Relaxed surfaces of Cu4CdSn (F-43m)

Miller indices refer to the conventional cell with roughly a = 7.1 Å. A slab's termination, or an adsorbate's site, needn't be the most stable one. Unless it was free, the lattice is the bulk crystal's, which may come from another functional.

A (100) slab (8 Cd, 32 Cu and 8 Sn atoms), relaxed in r2SCAN:
48
Lattice="7.0449 0 0 0 7.0449 0 0 0 28.4699" pbc="T T F"
Sn 5.284 1.761 7.541
Cu 2.779 1.107 8.196
Cu 0.744 2.415 8.196
Cd 3.125 3.92 8.212
Cu 5.937 4.266 8.196
Cu 4.63 6.301 8.196
Cd 0.397 6.648 8.212
Cu 0.881 4.403 9.721
Cu 2.641 6.164 9.721
Cu 4.404 0.882 10.017
Cu 6.163 2.641 10.017
Sn 1.761 1.761 10.686
Sn 5.284 5.284 10.686
Cu 2.643 4.401 11.497
Cu 0.879 6.166 11.497
Cu 6.177 0.868 11.684
Cu 4.39 2.654 11.684
Cd 3.525 0.002 12.488
Cd 7.043 3.52 12.488
Cu 0.942 0.824 13.357
Cu 2.581 2.698 13.357
Cu 4.347 4.464 13.357
Cu 6.221 6.103 13.357
Sn 1.761 5.284 14.206
Sn 5.284 1.761 14.264
Cu 2.698 0.942 15.113
Cu 0.824 2.581 15.113
Cu 6.103 4.347 15.113
Cu 4.464 6.221 15.113
Cd 3.52 3.525 15.982
Cd 0.002 7.043 15.982
Cu 0.868 4.39 16.786
Cu 2.654 6.177 16.786
Cu 4.401 0.879 16.973
Cu 6.166 2.643 16.973
Sn 1.761 1.761 17.784
Sn 5.284 5.284 17.784
Cu 2.641 4.404 18.453
Cu 0.882 6.163 18.453
Cu 6.164 0.881 18.749
Cu 4.403 2.641 18.749
Cd 3.92 0.397 20.258
Cu 1.107 0.744 20.274
Cu 2.415 2.779 20.274
Cd 6.648 3.125 20.258
Cu 4.266 4.63 20.274
Cu 6.301 5.937 20.274
Sn 1.761 5.284 20.929

A (100) slab (4 Cd, 16 Cu and 4 Sn atoms), relaxed in r2SCAN with the first 9 atoms held:
24
Lattice="4.9815 0 0 0 4.9815 0 0 0 27.588" pbc="T T F"
Cu 0 1.247 11.594
Cu 0 3.734 11.594
Sn 2.491 0 12.474
Cu 1.244 2.491 13.353
Cu 3.738 2.491 13.353
Cd 0 0 14.235
Cu 2.491 1.244 15.117
Cu 2.491 3.738 15.117
Sn 0 2.491 15.996
Cd 0 0 7.321
Cu 2.491 1.256 8.132
Cu 2.491 3.726 8.132
Sn 0 2.491 8.825
Cu 1.256 0 9.883
Cu 3.726 0 9.883
Cd 2.491 2.491 10.71
Cu 1.264 0 16.91
Cu 3.718 0 16.91
Cd 2.491 2.491 17.717
Cu 0 1.218 18.652
Cu 0 3.764 18.652
Sn 2.491 0 19.785
Cu 1.295 2.491 20.227
Cu 3.686 2.491 20.227

A (111) slab (8 Cd, 32 Cu and 8 Sn atoms), relaxed in r2SCAN with the first 22 atoms held:
48
Lattice="4.9815 0 0 0 8.6282 0 0 0 30.6496" pbc="T T F"
Cu 2.491 1.438 11.768
Cu 0 5.752 11.768
Cd 0 2.876 12.274
Cd 2.491 7.19 12.274
Cu 1.247 0.72 13.799
Cu 3.734 0.72 13.799
Cu 2.491 2.874 13.799
Cu 1.244 5.034 13.799
Cu 3.738 5.034 13.799
Cu 0 7.188 13.799
Sn 0 2.876 15.325
Sn 2.491 7.19 15.325
Cu 0 0 15.835
Cu 2.491 4.314 15.835
Cd 2.491 1.438 16.342
Cd 0 5.752 16.342
Cu 0 1.436 17.866
Cu 1.247 3.596 17.866
Cu 3.734 3.596 17.866
Cu 2.491 5.75 17.866
Cu 1.244 7.91 17.866
Cu 3.738 7.91 17.866
Sn 2.491 1.528 7.378
Cu 0 2.614 7.761
Cu 2.491 7.381 7.787
Cd 0 8.405 8.046
Cd 2.491 4.497 8.156
Cu 0 4.316 9.661
Cu 1.237 6.452 9.687
Cu 3.745 6.452 9.687
Cu 2.491 0.018 9.811
Cu 1.244 2.192 9.807
Cu 3.737 2.192 9.807
Sn 0 8.598 11.23
Sn 2.491 4.337 11.284
Sn 2.491 1.567 19.361
Sn 0 5.641 19.367
Cu 0 2.897 19.898
Cu 2.491 7.138 19.921
Cd 0 8.58 20.25
Cd 2.491 4.287 21.147
Cu 1.223 2.027 21.868
Cu 3.758 2.027 21.868
Cu 0 4.291 21.888
Cu 1.21 6.488 21.934
Cu 3.771 6.488 21.934
Cu 2.491 8.586 22.016
Sn 0 8.563 23.177

A (110) slab (5 Cd, 20 Cu and 5 Sn atoms), relaxed in r2SCAN:
30
Lattice="4.9815 0 0 0 7.0449 0 0 0 26.8302" pbc="T T F"
Cu 0 2.928 7.545
Cd 2.491 3.463 8.34
Sn 0 5.492 8.297
Cu 1.247 0.906 8.478
Cu 3.735 0.906 8.478
Cu 2.491 6.082 9.535
Cu 0 2.537 9.83
Cu 1.246 4.388 10.883
Cu 3.735 4.388 10.883
Cd 0 6.942 10.946
Sn 2.491 1.716 10.964
Cu 2.491 6.131 12.139
Cu 0 2.628 12.207
Cu 1.243 0.839 13.415
Cu 3.738 0.839 13.415
Cd 2.491 3.517 13.415
Sn 0 5.22 13.415
Cu 0 2.628 14.623
Cu 2.491 6.131 14.691
Sn 2.491 1.716 15.866
Cu 1.246 4.388 15.947
Cu 3.735 4.388 15.947
Cd 0 6.942 15.885
Cu 0 2.537 17
Cu 2.491 6.082 17.295
Cu 1.247 0.906 18.353
Cu 3.735 0.906 18.353
Cd 2.491 3.463 18.49
Sn 0 5.492 18.533
Cu 0 2.928 19.285

A (331) slab (7 Cd, 28 Cu and 7 Sn atoms), relaxed in r2SCAN with the first 16 atoms held:
42
Lattice="4.9815 0 0 2.4908 10.857 0 0 0 25.49" pbc="T T F"
Cu 2.491 -0.001 11.031
Cu 1.247 5.43 11.028
Cu 3.734 5.43 11.028
Sn 2.491 2.857 11.635
Cu 2.491 7.427 11.835
Cd 4.982 1.143 12.039
Cu 4.982 3.999 12.647
Cu 3.738 9.43 12.644
Cu 6.225 9.43 12.644
Sn 4.982 6.857 13.251
Cu 2.491 0.57 13.451
Cd 2.491 5.143 13.655
Cu 1.244 2.573 14.261
Cu 3.738 2.573 14.261
Cu 2.491 7.999 14.263
Sn 0 0 14.867
Cd 2.491 10.829 7.383
Cu 4.98 3.099 7.971
Cu 3.741 8.325 7.995
Cu 6.225 8.328 7.995
Sn 4.978 5.811 8.267
Cu 4.981 10.351 8.545
Cd 2.489 3.917 8.678
Cu 2.49 6.681 9.307
Cu 1.251 1.468 9.37
Cu 3.731 1.466 9.372
Sn 2.493 9.682 10.163
Cu 4.982 3.409 10.321
Cd 4.984 7.927 10.474
Cu 4.983 4.589 14.985
Cd 4.981 9.128 15.168
Cu 2.489 1.114 15.804
Cu 3.733 6.573 15.916
Cu 6.23 6.576 15.918
Sn 2.492 4.139 16.624
Cu 2.492 8.561 16.746
Cd 4.983 2.213 17.212
Cu 4.982 4.975 17.348
Cu 3.744 10.559 17.431
Cu 6.222 10.56 17.426
Sn 4.981 8.12 17.899
Cu 2.492 1.822 18.023
